CaBiTe2Br (C2/m)

CaBiTe2Br was derived from CaBiS2Br (C2/m; itself a constructed crystal) by replacing S by Te.

r2SCAN: meta-GGA DFT (VASP), gave the structure
HSE06: hybrid DFT (VASP), at the r2SCAN geometry
PBEsol: plane-wave DFT (VASP), relaxed for itself
MACE-MPA-0: machine-learned potential, relaxed for itself

Computing times, on virtual CPUs of a shared Intel Xeon server
Method | k-points | One run
r2SCAN (VASP) | 7×7×3 | not given
r2SCAN (GPAW) | 7×7×3 | 12 min on 8 CPUs
PBEsol (VASP) | 7×7×3 | not given
TASK (VASP) | 7×7×3 | not given
HSE06 (VASP) | 4×4×2 | not given
MACE-MPA-0 | n/a | under 1 s on 1 CPU
One run is the wall time to compute the 10-atom cell from scratch, at fixed geometry with those k-points, plus any analysis of its bands, orbitals and charges, which differs between methods.

Spin-orbit coupling is left out of the properties listed below, though the crystal holds Bi and Te. The formation energy's elemental references include the Br2 molecule.

{"space_group": "C2/m (No. 12)", "abc_angstrom": [15.043, 4.377, 11.265], "angles": [90, 95.63, 90], "sites": [["Te", "4i", 0.1025, 0, 0.2568], ["Te", "4i", 0.3604, 0, 0.0641], ["Ca", "2a", 0, 0, 0], ["Ca", "2c", 0, 0, 0.5], ["Br", "4i", 0.3896, 0, 0.3997], ["Bi", "4i", 0.7226, 0, 0.1812]]}

Bi has 5 Te at 2.92 to 3.37 Å.

Property | Method and value
Band gap (eV) | r2SCAN gives 1.56, HSE06 gives 1.87, PBEsol gives 1.23
Formation energy (eV/atom) | r2SCAN gives −1.170, PBEsol gives −1.001, MACE-MPA-0 gives −1.053
Volume per atom (Å³) | r2SCAN gives 36.91, PBEsol gives 35.02, MACE-MPA-0 gives 38.55
Bulk modulus (GPa) | MACE-MPA-0 gives 17
Harmonic-mean electron mass (m_e) | r2SCAN gives 0.266, PBEsol gives 0.212
Harmonic-mean hole mass (m_e) | r2SCAN gives 1.76, PBEsol gives 1.53

In r2SCAN the gap is indirect; the valence edge is mainly Te p.

At 0 K, MACE-MPA-0 finds no imaginary vibration in a supercell of 40 atoms.